Relaxed crystal structures

Zr2W3Al (P63/mmc), relaxed in r2SCAN:
{"group": "P6_3/mmc", "cell": {"a": 5.289, "c": 8.959}, "sites": [["Zr", "4f", "1/3", "2/3", 0.0637], ["Al", "2a", 0, 0, 0], ["W", "6h", 0.8308, 0.6616, 0.25]]}

Zr2W3Al (Amm2), relaxed in r2SCAN:
{"group": "Amm2", "cell": {"a": 8.662, "b": 5.416, "c": 9.361}, "sites": [["Zr", "4c", 0.1872, 0, 0], ["Zr", "4c", 0.3078, 0, 0.3345], ["W", "2a", 0, 0, 0.5011], ["W", "2b", 0.5, 0, 0.8224], ["W", "4c", 0.2513, 0, 0.6673], ["W", "4d", 0, 0.245, 0.2555], ["Al", "4e", 0.5, 0.2466, 0.0702]]}

ZrW2AlC2 (P63/mmc), relaxed in r2SCAN:
{"group": "P6_3/mmc", "cell": {"a": 3.081, "c": 19.069}, "sites": [["Zr", "2a", 0, 0, 0], ["Al", "2b", 0, 0, 0.25], ["W", "4f", "1/3", "2/3", 0.1377], ["C", "4f", "1/3", "2/3", 0.5761]]}

ZrNb4Al2C3 (R-3m), relaxed in r2SCAN:
{"group": "R-3m", "cell": {"a": 3.154, "c": 49.786}, "sites": [["Zr", "3a", 0, 0, 0], ["Nb", "6c", 0, 0, 0.2804], ["Nb", "6c", 0, 0, 0.1913], ["Al", "6c", 0, 0, 0.0974], ["C", "6c", 0, 0, 0.3625], ["C", "3b", 0, 0, 0.5]]}

ZrNb2AlC2 (Cmcm), relaxed in r2SCAN:
{"group": "Cmcm", "cell": {"a": 9.616, "b": 5.539, "c": 19.168}, "sites": [["Zr", "4a", 0, 0, 0], ["Nb", "8e", 0.3358, 0, 0], ["Zr", "8f", 0, 0.3321, 0.1409], ["Nb", "16h", 0.3335, 0.3335, 0.1287], ["C", "8f", 0, 0.6641, 0.071], ["C", "16h", 0.3305, 0.6677, 0.0706], ["Al", "4c", 0, 0.9292, 0.25], ["Al", "8g", 0.2011, 0.5349, 0.25]]}

ZrNb2AlC2 (R-3m), relaxed in r2SCAN:
{"group": "R-3m", "cell": {"a": 3.195, "c": 57.592}, "sites": [["Zr", "6c", 0, 0, 0.3096], ["Nb", "6c", 0, 0, 0.0693], ["Nb", "6c", 0, 0, 0.1457], ["Al", "6c", 0, 0, 0.2259], ["C", "3a", 0, 0, 0], ["C", "6c", 0, 0, 0.3824], ["C", "3b", 0, 0, 0.5]]}
